Relaxed structures from a DFT study of interstitial H in amorphous In-Zn oxide (In:Zn = 1:2)

They can include metastable forms and reference structures, such as a clean host or a free molecule. Learned potentials proposed many of the starting structures, and made any amorphous part.

A periodic cell (HIn24O84Zn48, charge -1), relaxed in HSE06:
157
Lattice="12.443 0 0 0 12.443 0 0 0 12.443" pbc="T T T"
O 11.543 11.464 0.01
O 8.821 6.026 0.111
O 1.534 6.533 0.133
O 8.963 9.573 0.2
O 3.696 10.751 0.336
Zn 7.746 1.837 0.525
In 3.772 6.145 0.541
In 11.054 9.483 0.592
In 4.373 0.325 0.684
O 4.11 8.214 1.039
O 2.105 0.278 1.065
Zn 0.709 1.647 1.125
O 4.77 2.339 1.183
O 8.516 0.096 1.323
O 11.148 1.96 1.261
Zn 6.067 7.866 1.429
O 0.727 9.614 1.381
O 6.566 10.39 1.411
O 11.278 7.539 1.469
O 5.795 5.818 1.551
O 0.792 3.758 1.7
Zn 3.177 3.267 1.798
In 1.014 7.579 1.844
In 10.518 0.002 1.886
In 7.87 5.178 1.895
O 7.587 3.042 2.103
In 8.348 9.661 2.278
Zn 11.353 3.579 2.35
O 7.8 7.679 2.39
In 3.928 9.987 2.357
O 3.298 5.195 2.467
O 10.364 10.287 2.552
Zn 6.716 11.917 2.628
O 9.847 4.85 2.731
O 4.532 12.048 2.743
Zn 5.773 2.563 2.85
O 0.011 0.054 2.869
Zn 10.666 6.584 3.017
Zn 2.491 0.189 3.05
Zn 0.513 10.61 3.073
Zn 1.515 4.814 3.192
O 2.541 2.095 3.266
O 0.15 6.202 3.301
O 2.369 7.818 3.476
Zn 8.321 1.855 3.631
In 5.076 5.476 3.559
O 5.092 8.966 3.712
O 6.548 1.006 3.781
O 2.385 10.806 3.804
O 9.893 0.674 3.978
O 7.18 5.414 4.004
O 7.769 10.755 3.995
O 11.479 3.168 4.284
Zn 7.986 7.156 4.311
O 5.013 3.554 4.431
O 0.004 9.308 4.441
Zn 10.553 9.444 4.392
O 9.964 7.54 4.54
In 11.952 1.116 4.582
Zn 9.632 4.095 4.56
Zn 4.971 0.315 4.736
In 0.783 7.434 4.844
Zn 6.331 9.8 4.98
O 1.88 4.701 5.111
In 3.722 8.236 5.071
Zn 8.936 11.835 5.139
In 2.94 2.783 5.165
O 8.256 2.956 5.24
O 4.676 6.366 5.465
Zn 1.405 10.329 5.623
Zn 6.687 4.097 5.719
O 7.315 8.278 5.709
O 0.156 11.861 5.791
O 0.888 2.108 5.91
O 5.558 11.332 5.923
O 3.699 1.031 6.044
In 12.404 4.175 5.97
O 9.973 10.368 5.99
O 10.35 4.848 6.172
Zn 10.537 6.768 6.294
O 1.94 8.484 6.279
Zn 3.34 5.388 6.485
O 0.063 6.367 6.467
Zn 6.262 7.04 6.781
O 4.683 8.896 6.774
Zn 8.65 9.152 6.82
Zn 8.069 1.99 6.938
O 8.529 0.125 6.966
O 7.486 5.474 7.093
Zn 11.21 11.304 7.144
O 3.202 3.618 7.167
In 1.321 0.525 7.255
O 6.268 2.807 7.337
Zn 6.774 11.918 7.326
In 4.254 10.797 7.528
O 2.184 11.051 7.582
Zn 9.157 4.505 7.675
O 9.704 7.757 7.669
Zn 1.315 7.252 7.76
In 4.39 1.997 7.928
O 12.279 3.703 8.065
O 3.059 6.436 8.12
O 7.58 10.243 8.066
O 11.844 0.393 8.198
O 9.238 2.683 8.318
O 5.242 0.055 8.473
Zn 11.103 2.159 8.49
Zn 1.749 3.403 8.53
Zn 4.215 7.949 8.47
O 2.369 1.571 8.726
Zn 8.137 6.599 8.804
O 6.135 7.52 8.774
Zn 8.941 11.351 8.811
O 10.787 10.476 9.021
Zn 6.497 3.576 9.182
O 0.083 7.273 9.25
O 9.837 5.406 9.381
O 3.947 9.667 9.393
In 11.895 5.227 9.506
In 10.581 8.406 9.452
Zn 2.073 10.403 9.504
Zn 6.922 9.199 9.577
O 4.548 3.562 9.69
Zn 3.422 5.253 9.746
H 7.027 2.028 9.862
O 1.51 4.732 9.966
O 7.163 5.156 10.045
O 8.576 8.131 10.058
Zn 8.746 1.737 10.151
O 10.838 1.648 10.36
In 11.387 12.103 10.392
Zn 5.514 12.433 10.41
O 1.107 11.841 10.493
O 8.909 12.165 10.52
Zn 1.998 1.172 10.639
Zn 5.964 6.513 10.591
O 6.15 10.548 10.788
O 4.07 6.664 10.932
Zn 8.78 4.724 11.023
O 3.895 0.963 11.143
Zn 0.878 7.732 11.078
O 1.944 9.298 11.121
O 11.336 8.129 11.393
Zn 4.353 2.848 11.507
In 4.453 9.203 11.51
O 11.536 4.769 11.617
O 0.872 2.301 11.705
O 8.859 2.939 11.769
Zn 10.897 2.738 11.922
O 6.302 7.978 11.858
Zn 8.261 7.856 11.958
In 1.161 4.347 12.08
In 7.677 11.276 12.125
O 6.374 0.549 12.176
O 3.235 4.176 12.376
Zn 10.777 6.398 12.415
In 1.516 10.99 12.412

A periodic cell (HIn24O84Zn48, charge -1), relaxed in r2SCAN:
157
Lattice="12.443 0 0 0 12.443 0 0 0 12.443" pbc="T T T"
Zn 10.746 6.367 0.037
O 11.477 11.476 0.01
O 8.785 5.989 0.098
O 1.496 6.511 0.146
O 3.786 10.764 0.242
O 8.908 9.539 0.256
Zn 7.681 1.801 0.527
In 3.73 6.146 0.54
In 4.381 0.376 0.623
In 11.033 9.486 0.612
O 4.099 8.206 1.049
O 2.165 0.234 1.085
Zn 0.695 1.582 1.245
O 4.801 2.38 1.153
O 8.418 0.052 1.339
O 11.054 1.988 1.29
O 0.72 9.607 1.337
O 5.74 5.786 1.511
O 11.19 7.547 1.519
Zn 6.067 7.782 1.452
O 6.494 10.318 1.492
O 0.785 3.693 1.739
Zn 3.148 3.235 1.771
In 10.467 0.004 1.868
In 7.819 5.141 1.897
In 0.949 7.552 1.881
O 7.587 2.991 2.097
In 4.241 10.046 2.266
Zn 11.326 3.617 2.376
O 3.223 5.15 2.429
In 8.317 9.578 2.353
O 7.816 7.57 2.49
O 10.309 10.324 2.545
O 9.808 4.847 2.701
Zn 6.806 11.957 2.669
O 4.679 12.131 2.676
O 0.013 0.135 2.79
Zn 5.766 2.533 2.852
Zn 0.727 10.749 2.957
Zn 2.692 0.183 3.086
Zn 10.577 6.585 3.108
O 2.551 2.06 3.249
Zn 1.469 4.815 3.231
O 0.077 6.121 3.282
O 2.235 7.673 3.542
Zn 8.384 1.932 3.649
In 4.929 5.45 3.558
O 5.108 8.854 3.715
O 2.568 10.821 3.789
O 6.614 1.046 3.865
O 9.874 0.661 3.971
O 6.957 5.262 3.961
O 7.735 10.72 4.04
O 11.431 3.208 4.318
O 0.167 9.551 4.33
O 4.935 3.468 4.434
Zn 7.925 6.928 4.375
Zn 10.713 9.64 4.362
In 11.939 1.147 4.556
Zn 9.62 4.246 4.668
O 10.688 7.71 4.686
Zn 5.061 0.386 4.81
H 9.121 5.99 4.938
In 0.494 7.523 4.851
In 3.586 8.232 5.012
Zn 6.292 9.708 5.022
O 1.904 4.645 5.117
Zn 8.912 11.829 5.138
In 2.938 2.744 5.178
O 8.284 2.98 5.288
O 4.608 6.362 5.482
Zn 6.601 3.977 5.598
Zn 1.428 10.386 5.616
O 7.33 8.18 5.7
O 0.127 11.919 5.79
O 0.895 2.116 5.911
O 5.604 11.326 5.906
In 12.426 4.14 6.032
O 9.981 10.371 5.997
O 3.694 0.972 6.082
Zn 10.484 6.631 6.328
O 1.822 8.487 6.282
O 10.375 4.673 6.437
Zn 3.248 5.386 6.478
O 0.073 6.273 6.522
O 4.65 8.907 6.681
Zn 6.181 6.996 6.751
Zn 8.689 9.093 6.752
Zn 8.081 1.971 6.946
O 8.565 0.115 6.975
Zn 11.188 11.341 7.135
O 3.208 3.604 7.202
O 7.234 5.284 7.204
In 1.297 0.545 7.271
O 6.251 2.703 7.338
Zn 6.807 11.893 7.325
In 4.23 10.826 7.449
O 2.151 11.054 7.558
Zn 1.286 7.257 7.746
O 9.625 7.66 7.699
Zn 9.062 4.441 7.805
In 4.378 1.962 7.983
O 7.604 10.194 8.005
O 3.045 6.449 8.124
O 11.814 0.39 8.235
O 12.303 3.621 8.155
Zn 4.197 7.973 8.387
O 5.274 0.029 8.475
Zn 11.068 2.16 8.535
O 9.122 2.594 8.481
Zn 1.778 3.407 8.582
Zn 6.28 4.185 8.655
O 6.122 7.517 8.745
O 2.361 1.555 8.768
Zn 8.962 11.287 8.787
Zn 8.155 6.664 8.855
O 10.805 10.452 9.019
O 0.069 7.26 9.262
O 3.955 9.684 9.315
O 9.794 5.378 9.436
In 11.874 5.207 9.515
In 10.589 8.383 9.459
Zn 6.906 9.202 9.527
Zn 2.082 10.365 9.464
O 4.604 3.675 9.637
Zn 3.377 5.319 9.759
O 1.502 4.737 10.01
O 7.147 5.215 10.04
O 8.572 8.196 10.089
Zn 8.902 1.612 10.218
O 10.914 1.627 10.426
In 11.45 12.062 10.392
Zn 5.431 12.301 10.396
O 1.158 11.803 10.498
O 8.838 12.127 10.484
Zn 5.944 6.534 10.622
Zn 1.983 1.179 10.684
O 6.129 10.479 10.778
O 4.043 6.752 10.927
Zn 8.721 4.676 11.031
O 3.915 1.031 11.073
Zn 0.861 7.707 11.096
O 2 9.238 11.086
Zn 4.399 2.914 11.443
O 11.328 8.105 11.422
In 4.396 9.1 11.459
O 8.743 2.863 11.697
O 11.496 4.735 11.651
O 0.871 2.242 11.801
O 6.31 7.952 11.901
Zn 10.892 2.748 11.969
Zn 8.261 7.823 11.967
O 6.379 0.537 12.064
In 1.133 4.311 12.122
In 7.625 11.207 12.138
O 3.234 4.175 12.33
In 1.612 10.941 12.404

A periodic cell (HIn24O84Zn48, charge -1), relaxed in HSE06:
157
Lattice="12.443 0 0 0 12.443 0 0 0 12.443" pbc="T T T"
Zn 10.746 6.369 0.037
O 11.426 11.472 0.006
O 8.784 5.986 0.11
O 1.495 6.522 0.159
O 3.796 10.758 0.241
O 8.9 9.547 0.256
Zn 7.696 1.801 0.524
In 3.727 6.155 0.549
In 4.379 0.379 0.621
In 11.018 9.49 0.61
O 4.114 8.209 1.044
O 2.159 0.219 1.074
Zn 0.687 1.573 1.234
O 4.778 2.377 1.153
O 8.42 0.053 1.34
O 11.055 1.982 1.289
O 0.71 9.613 1.317
Zn 6.076 7.77 1.439
O 5.747 5.783 1.521
O 11.194 7.557 1.513
O 6.497 10.319 1.489
O 0.799 3.696 1.737
Zn 3.138 3.246 1.776
In 10.463 0.002 1.87
In 7.823 5.135 1.908
In 0.94 7.566 1.878
O 7.581 2.997 2.092
In 8.31 9.592 2.346
In 4.26 10.051 2.258
Zn 11.334 3.603 2.385
O 3.236 5.164 2.433
O 7.816 7.593 2.489
O 10.294 10.325 2.541
O 9.811 4.845 2.697
Zn 6.803 11.959 2.665
O 4.679 12.126 2.654
O 0.001 0.138 2.791
Zn 5.76 2.53 2.841
Zn 0.729 10.751 2.942
Zn 2.704 0.188 3.068
Zn 10.585 6.586 3.104
Zn 1.477 4.836 3.23
O 2.56 2.06 3.26
O 0.087 6.14 3.272
O 2.223 7.69 3.535
In 4.936 5.441 3.56
Zn 8.377 1.927 3.652
O 5.081 8.875 3.724
O 2.561 10.832 3.778
O 6.606 1.049 3.859
O 9.877 0.659 3.973
O 6.956 5.269 3.958
O 7.728 10.719 4.035
O 11.438 3.196 4.324
O 0.163 9.558 4.315
O 4.935 3.474 4.431
Zn 7.912 6.942 4.369
Zn 10.714 9.642 4.363
In 11.941 1.142 4.553
Zn 9.618 4.254 4.669
O 10.702 7.713 4.685
Zn 5.086 0.397 4.844
In 0.491 7.538 4.84
H 9.144 6.013 4.907
In 3.576 8.226 5.008
Zn 6.284 9.71 5.021
O 1.897 4.627 5.117
Zn 8.907 11.827 5.141
In 2.932 2.744 5.178
O 8.288 2.98 5.288
O 4.597 6.362 5.47
Zn 6.606 3.973 5.598
Zn 1.436 10.397 5.586
O 7.326 8.185 5.706
O 0.132 11.925 5.792
O 0.887 2.107 5.917
O 5.596 11.32 5.926
In 12.426 4.135 6.027
O 9.979 10.375 6.001
O 3.704 0.996 6.081
Zn 10.504 6.641 6.329
O 1.813 8.497 6.266
O 10.392 4.683 6.425
Zn 3.243 5.383 6.476
O 0.09 6.271 6.494
O 4.621 8.911 6.677
Zn 6.188 6.99 6.75
Zn 8.692 9.089 6.763
Zn 8.078 1.969 6.948
O 8.54 0.11 6.976
Zn 11.204 11.329 7.135
O 3.205 3.6 7.199
O 7.248 5.282 7.215
In 1.295 0.545 7.272
O 6.244 2.696 7.348
Zn 6.797 11.871 7.351
In 4.225 10.817 7.457
O 2.162 11.071 7.562
Zn 1.276 7.253 7.732
O 9.642 7.663 7.705
Zn 9.094 4.429 7.801
In 4.37 1.964 7.977
O 7.612 10.186 8.023
O 3.035 6.453 8.121
O 11.831 0.374 8.243
O 12.297 3.631 8.154
Zn 4.195 7.975 8.384
O 5.255 0.027 8.48
Zn 11.086 2.146 8.543
O 9.14 2.583 8.47
Zn 1.774 3.404 8.577
Zn 6.278 4.178 8.66
O 6.114 7.51 8.741
O 2.357 1.553 8.765
Zn 8.966 11.288 8.796
Zn 8.162 6.646 8.859
O 10.803 10.45 9.036
O 0.057 7.252 9.261
O 3.959 9.684 9.322
O 9.807 5.365 9.436
In 11.879 5.205 9.524
In 10.586 8.381 9.463
Zn 6.912 9.188 9.537
Zn 2.094 10.378 9.472
O 4.595 3.675 9.636
Zn 3.364 5.328 9.768
O 1.496 4.731 10.014
O 7.147 5.208 10.044
O 8.579 8.176 10.088
Zn 8.91 1.61 10.212
O 10.918 1.595 10.427
In 11.46 12.046 10.401
Zn 5.426 12.294 10.403
O 1.155 11.792 10.525
O 8.787 12.133 10.481
Zn 5.943 6.534 10.616
Zn 1.981 1.171 10.686
O 6.129 10.472 10.788
O 4.046 6.747 10.941
Zn 8.719 4.678 11.038
O 3.911 1.031 11.085
Zn 0.856 7.715 11.1
O 2.01 9.236 11.085
Zn 4.383 2.92 11.445
O 11.322 8.116 11.419
In 4.41 9.098 11.464
O 8.756 2.858 11.69
O 11.51 4.737 11.65
O 0.874 2.253 11.8
O 6.312 7.951 11.89
Zn 10.906 2.733 11.961
Zn 8.263 7.827 11.97
O 6.369 0.531 12.08
In 1.136 4.315 12.128
In 7.618 11.213 12.141
O 3.229 4.195 12.332
In 1.643 10.918 12.406

A periodic cell (HIn24O84Zn48, charge -1), relaxed in r2SCAN:
157
Lattice="12.443 0 0 0 12.443 0 0 0 12.443" pbc="T T T"
In 1.656 10.973 0.04
O 11.5 11.489 0.019
O 8.829 5.988 0.062
O 1.515 6.512 0.135
O 8.933 9.583 0.278
O 3.841 10.838 0.377
Zn 7.687 1.81 0.605
In 3.719 6.156 0.567
In 11.058 9.495 0.592
In 4.393 0.428 0.701
O 2.159 0.312 1.099
O 4.175 8.211 1.091
Zn 0.705 1.628 1.171
O 4.827 2.414 1.213
O 11.112 1.967 1.284
O 8.449 0.075 1.397
O 11.247 7.531 1.449
Zn 6.099 7.8 1.421
O 0.7 9.651 1.412
O 5.797 5.773 1.53
O 6.513 10.408 1.541
O 0.784 3.755 1.681
Zn 3.162 3.26 1.775
In 0.998 7.605 1.844
In 7.875 5.173 1.882
In 10.503 12.437 1.891
O 7.626 3.016 2.172
Zn 11.358 3.611 2.333
In 4.222 10.071 2.331
O 7.824 7.632 2.384
In 8.34 9.642 2.36
O 3.287 5.159 2.468
O 10.361 10.304 2.582
O 9.855 4.873 2.693
Zn 6.806 11.988 2.737
O 0.026 0.079 2.846
O 4.614 12.166 2.806
Zn 5.786 2.534 2.889
Zn 10.649 6.622 3.018
Zn 2.554 0.194 3.098
Zn 0.584 10.642 3.105
Zn 1.491 4.827 3.175
O 2.533 2.107 3.267
O 0.112 6.199 3.318
O 2.392 7.74 3.446
In 5.067 5.492 3.548
Zn 8.37 1.884 3.724
O 5.213 8.959 3.75
O 2.466 10.818 3.819
O 6.597 1.06 3.935
O 9.894 0.674 4.026
O 7.2 5.382 4.002
O 7.791 10.763 4.081
O 11.456 3.203 4.29
Zn 7.991 7.132 4.31
O 4.995 3.541 4.439
O 0.052 9.308 4.448
Zn 10.605 9.499 4.408
Zn 9.62 4.121 4.49
O 9.964 7.601 4.534
In 11.964 1.141 4.576
Zn 4.959 0.332 4.795
In 0.839 7.404 4.857
In 3.748 8.27 5.016
O 1.839 4.754 5.112
Zn 6.375 9.791 5.099
In 2.915 2.813 5.176
Zn 8.975 11.83 5.215
O 8.3 3.018 5.364
O 4.636 6.366 5.43
Zn 6.559 3.967 5.618
Zn 1.457 10.348 5.634
O 7.374 8.224 5.741
O 0.149 11.88 5.762
O 0.885 2.148 5.916
In 12.375 4.205 5.995
O 5.556 11.341 5.966
O 3.651 1.038 6.086
O 10.304 4.983 6.075
O 10.001 10.336 6.057
O 2.029 8.497 6.224
Zn 10.639 6.914 6.262
Zn 3.292 5.432 6.479
O 0.09 6.433 6.575
Zn 6.173 7.124 6.798
O 4.795 8.837 6.764
Zn 8.671 9.113 6.878
O 8.551 0.148 7.027
Zn 8.079 2.006 7.013
O 7.024 5.309 7.092
In 1.411 0.525 7.204
O 3.195 3.645 7.167
Zn 11.268 11.314 7.158
Zn 8.897 4.954 7.31
O 6.269 2.699 7.406
Zn 6.773 11.942 7.367
O 2.192 11.034 7.493
In 4.25 10.752 7.562
O 9.647 7.635 7.728
Zn 1.36 7.422 7.807
In 4.357 1.989 7.999
O 12.197 3.701 8.078
O 3.067 6.463 8.122
O 7.553 10.224 8.057
O 11.947 0.374 8.236
O 5.242 0.048 8.519
Zn 1.703 3.454 8.528
Zn 4.265 7.926 8.492
Zn 11.237 2.116 8.609
O 9.195 2.492 8.581
Zn 6.251 4.219 8.677
O 2.336 1.616 8.755
O 6.223 7.527 8.838
Zn 8.947 11.308 8.805
H 9.258 3.442 8.896
O 10.754 10.525 9.017
Zn 8.213 6.68 9.103
O 9.536 5.008 9.189
O 0.619 8.531 9.16
O 3.874 9.621 9.35
In 11.732 5.399 9.42
In 10.812 8.425 9.397
Zn 1.889 10.08 9.453
O 4.574 3.67 9.614
Zn 6.971 9.221 9.635
Zn 3.352 5.32 9.76
O 1.478 4.778 9.945
O 7.077 5.198 10.109
O 8.723 8.25 10.133
Zn 8.908 1.488 10.374
O 10.906 1.526 10.448
In 11.569 12.007 10.381
Zn 5.425 12.341 10.444
O 1.228 11.718 10.513
O 8.681 12.071 10.518
Zn 1.994 1.134 10.644
Zn 5.918 6.548 10.69
O 6.072 10.498 10.823
O 4.029 6.729 10.953
O 3.908 1.047 11.123
Zn 8.657 4.625 11.065
Zn 0.984 7.797 11.073
Zn 4.35 2.931 11.416
O 11.451 8.117 11.396
O 2.195 9.244 11.382
In 4.384 9.168 11.519
O 11.437 4.682 11.595
O 0.863 2.254 11.724
O 8.757 2.831 11.742
Zn 10.948 2.732 11.941
O 6.362 7.998 11.887
In 1.115 4.339 12.024
Zn 8.32 7.857 11.999
O 6.37 0.573 12.136
In 7.584 11.225 12.193
O 3.216 4.171 12.349
Zn 10.816 6.384 12.367

A periodic cell (HIn24O84Zn48, charge -1), relaxed in HSE06:
157
Lattice="12.443 0 0 0 12.443 0 0 0 12.443" pbc="T T T"
In 1.688 10.957 0.045
O 11.452 11.491 0.011
O 8.832 5.983 0.078
O 1.515 6.521 0.145
O 8.924 9.594 0.274
O 3.849 10.836 0.389
Zn 7.696 1.808 0.605
In 3.708 6.165 0.573
In 11.045 9.504 0.589
In 4.391 0.431 0.705
O 2.155 0.298 1.091
O 4.186 8.213 1.088
Zn 0.698 1.619 1.162
O 4.812 2.408 1.219
O 11.108 1.966 1.284
O 8.453 0.073 1.398
O 11.249 7.544 1.442
Zn 6.105 7.788 1.412
O 0.691 9.659 1.391
O 5.808 5.772 1.543
O 6.516 10.409 1.539
O 0.796 3.758 1.682
Zn 3.161 3.274 1.78
In 0.988 7.619 1.833
In 7.88 5.169 1.897
In 10.497 12.439 1.888
O 7.627 3.024 2.17
Zn 11.37 3.601 2.341
In 8.337 9.656 2.348
In 4.235 10.078 2.33
O 7.828 7.658 2.386
O 3.299 5.177 2.469
O 10.347 10.309 2.574
O 9.858 4.873 2.701
Zn 6.811 11.989 2.734
O 0.008 0.088 2.844
O 4.62 12.163 2.801
Zn 5.787 2.535 2.884
Zn 10.655 6.624 3.008
Zn 2.567 0.202 3.084
Zn 0.585 10.652 3.086
Zn 1.5 4.85 3.175
O 2.546 2.111 3.275
O 0.123 6.222 3.307
O 2.374 7.763 3.434
In 5.076 5.484 3.547
Zn 8.364 1.885 3.73
O 5.184 8.972 3.757
O 2.459 10.831 3.803
O 6.597 1.062 3.93
O 9.895 0.676 4.03
O 7.201 5.398 3.996
O 7.789 10.757 4.074
O 11.465 3.194 4.299
Zn 7.999 7.148 4.303
O 5.003 3.55 4.435
O 0.044 9.334 4.438
Zn 10.597 9.502 4.406
Zn 9.64 4.124 4.5
O 9.976 7.598 4.535
In 11.961 1.135 4.575
Zn 4.978 0.328 4.807
In 0.825 7.444 4.835
In 3.739 8.256 5.011
O 1.835 4.725 5.11
Zn 6.366 9.788 5.093
In 2.908 2.805 5.178
Zn 8.967 11.829 5.216
O 8.307 3.024 5.367
O 4.623 6.362 5.414
Zn 6.564 3.969 5.621
Zn 1.469 10.37 5.614
O 7.372 8.228 5.741
O 0.141 11.891 5.77
O 0.882 2.132 5.915
In 12.384 4.2 5.996
O 5.556 11.334 5.981
O 3.67 1.055 6.079
O 10.323 4.977 6.084
O 9.999 10.341 6.06
O 2.025 8.509 6.202
Zn 10.646 6.907 6.27
Zn 3.28 5.428 6.475
O 0.106 6.443 6.528
Zn 6.179 7.124 6.795
O 4.777 8.835 6.756
Zn 8.675 9.108 6.883
O 8.532 0.142 7.026
Zn 8.073 1.998 7.013
O 7.036 5.306 7.098
In 1.401 0.527 7.207
O 3.196 3.638 7.161
Zn 11.271 11.308 7.166
Zn 8.909 4.922 7.309
O 6.267 2.693 7.416
Zn 6.769 11.918 7.393
O 2.206 11.054 7.472
In 4.245 10.747 7.558
O 9.661 7.641 7.731
Zn 1.345 7.431 7.789
In 4.354 1.986 7.987
O 12.203 3.7 8.072
O 3.056 6.468 8.115
O 7.559 10.21 8.074
O 11.961 0.363 8.25
O 5.228 0.044 8.523
Zn 1.707 3.446 8.529
Zn 4.258 7.932 8.485
Zn 11.245 2.11 8.614
O 9.209 2.495 8.57
O 2.34 1.605 8.748
Zn 6.247 4.216 8.683
O 6.21 7.518 8.834
Zn 8.948 11.286 8.834
H 9.268 3.438 8.895
O 10.753 10.522 9.044
Zn 8.224 6.661 9.111
O 9.524 4.988 9.189
O 0.627 8.55 9.153
O 3.875 9.629 9.343
In 11.732 5.412 9.419
In 10.822 8.409 9.402
Zn 1.901 10.079 9.457
O 4.566 3.667 9.609
Zn 6.968 9.203 9.644
Zn 3.341 5.328 9.762
O 1.486 4.754 9.957
O 7.07 5.193 10.12
O 8.729 8.231 10.134
Zn 8.912 1.488 10.36
O 10.903 1.497 10.448
In 11.59 11.998 10.388
Zn 5.425 12.333 10.45
O 1.23 11.706 10.538
O 8.584 12.091 10.502
Zn 2.002 1.126 10.644
Zn 5.915 6.551 10.686
O 6.06 10.484 10.836
O 4.031 6.719 10.967
O 3.91 1.046 11.137
Zn 8.649 4.622 11.075
Zn 0.983 7.811 11.071
Zn 4.335 2.937 11.414
O 11.452 8.143 11.401
O 2.219 9.24 11.388
In 4.393 9.168 11.529
O 11.45 4.676 11.604
O 0.867 2.253 11.723
O 8.76 2.822 11.735
Zn 10.953 2.721 11.934
O 6.365 7.996 11.882
In 1.117 4.334 12.026
Zn 8.322 7.857 12.003
O 6.355 0.562 12.164
In 7.569 11.227 12.198
O 3.213 4.185 12.356
Zn 10.824 6.388 12.358

A periodic cell (In24O84Zn48), relaxed in r2SCAN:
156
Lattice="12.443 0 0 0 12.443 0 0 0 12.443" pbc="T T T"
In 1.628 10.96 0.006
O 8.805 5.985 0.088
O 1.504 6.49 0.152
O 8.936 9.572 0.227
O 3.805 10.804 0.343
Zn 7.685 1.802 0.547
In 3.74 6.135 0.559
In 11.048 9.456 0.575
In 4.381 0.396 0.679
O 2.141 0.293 1.07
O 4.143 8.194 1.068
Zn 0.693 1.607 1.158
O 4.819 2.394 1.181
O 11.103 1.944 1.28
O 8.453 0.061 1.35
Zn 6.084 7.792 1.419
O 0.688 9.613 1.374
O 5.785 5.767 1.547
O 11.25 7.514 1.463
O 6.506 10.389 1.49
O 0.765 3.716 1.713
Zn 3.18 3.231 1.786
In 7.86 5.157 1.902
In 0.997 7.579 1.879
In 10.493 12.4 1.878
O 7.612 3.002 2.123
In 8.325 9.628 2.317
In 4.196 10.043 2.309
Zn 11.326 3.579 2.358
O 7.821 7.616 2.385
O 3.28 5.128 2.455
O 10.352 10.261 2.561
O 9.832 4.846 2.739
Zn 6.781 11.954 2.694
O 0.021 0.046 2.819
O 4.583 12.131 2.773
Zn 5.783 2.531 2.87
Zn 10.636 6.593 3.031
Zn 2.534 0.157 3.075
Zn 0.565 10.607 3.08
Zn 1.492 4.804 3.184
O 2.541 2.072 3.259
O 0.092 6.156 3.335
O 2.371 7.66 3.483
In 5.05 5.472 3.559
Zn 8.361 1.855 3.659
O 5.191 8.911 3.717
O 2.445 10.771 3.791
O 6.579 1.026 3.875
O 9.891 0.643 3.979
O 7.177 5.377 4.025
O 7.763 10.724 4.049
O 11.436 3.174 4.3
Zn 7.991 7.124 4.311
O 5.004 3.526 4.442
O 0.044 9.252 4.407
Zn 10.595 9.434 4.391
In 11.96 1.112 4.553
Zn 9.608 4.115 4.57
O 9.967 7.53 4.578
Zn 4.95 0.315 4.762
In 0.792 7.347 4.893
In 3.73 8.239 5.011
O 1.845 4.738 5.119
Zn 6.342 9.754 5.079
In 2.926 2.787 5.164
Zn 8.957 11.803 5.155
O 8.271 2.946 5.291
O 4.667 6.343 5.468
Zn 6.631 4.01 5.622
Zn 1.427 10.307 5.611
O 7.363 8.207 5.748
O 0.156 11.854 5.733
O 0.89 2.126 5.892
O 5.525 11.319 5.93
In 12.375 4.169 5.985
O 10.005 10.332 6.009
O 3.637 1.002 6.075
O 10.286 4.853 6.226
O 1.994 8.459 6.229
Zn 10.55 6.775 6.325
Zn 3.293 5.407 6.475
O 0.056 6.364 6.628
O 4.758 8.854 6.732
Zn 6.227 7.024 6.78
Zn 8.675 9.134 6.837
O 8.534 0.102 6.975
Zn 8.036 1.948 6.954
Zn 11.237 11.319 7.118
In 1.397 0.505 7.189
O 3.196 3.624 7.169
O 7.242 5.282 7.174
Zn 6.75 11.9 7.316
O 6.242 2.703 7.37
In 4.208 10.749 7.538
O 2.136 10.99 7.516
Zn 9.058 4.481 7.684
O 9.712 7.725 7.737
Zn 1.355 7.387 7.803
In 4.362 1.959 7.974
O 7.557 10.217 8.037
O 12.237 3.588 8.066
O 3.052 6.434 8.124
O 11.911 0.383 8.174
Zn 11.037 2.061 8.431
O 9.15 2.647 8.413
Zn 4.259 7.916 8.429
O 5.233 0.021 8.492
Zn 1.737 3.418 8.511
O 2.345 1.588 8.745
Zn 6.287 4.192 8.659
O 6.196 7.511 8.787
Zn 8.903 11.376 8.782
Zn 8.22 6.722 8.918
O 10.721 10.591 9.027
O 0.487 8.35 9.184
O 3.849 9.588 9.329
O 9.792 5.376 9.383
In 10.705 8.531 9.435
Zn 1.855 10.035 9.435
O 4.583 3.684 9.623
In 11.766 4.967 9.569
Zn 6.934 9.221 9.589
Zn 3.369 5.304 9.748
O 1.394 4.831 9.937
O 7.172 5.222 10.024
O 8.659 8.259 10.101
Zn 8.861 1.651 10.167
O 10.877 1.601 10.36
In 11.549 12.084 10.357
O 8.609 12.215 10.448
Zn 5.43 12.331 10.418
O 1.194 11.71 10.478
Zn 1.998 1.114 10.637
Zn 5.949 6.529 10.63
O 6.066 10.484 10.801
O 4.051 6.688 10.943
O 3.906 1.03 11.102
Zn 8.687 4.661 11.051
Zn 0.945 7.763 11.116
O 2.141 9.229 11.319
Zn 4.375 2.903 11.425
O 11.384 7.974 11.356
In 4.37 9.144 11.491
O 0.861 2.252 11.702
O 8.758 2.855 11.699
O 11.464 4.652 11.671
O 6.333 7.96 11.877
Zn 10.863 2.663 11.953
Zn 8.285 7.842 11.963
O 6.35 0.563 12.124
In 1.135 4.314 12.104
In 7.6 11.243 12.139
O 3.22 4.162 12.322
Zn 10.758 6.344 12.429
O 11.485 11.452 12.419
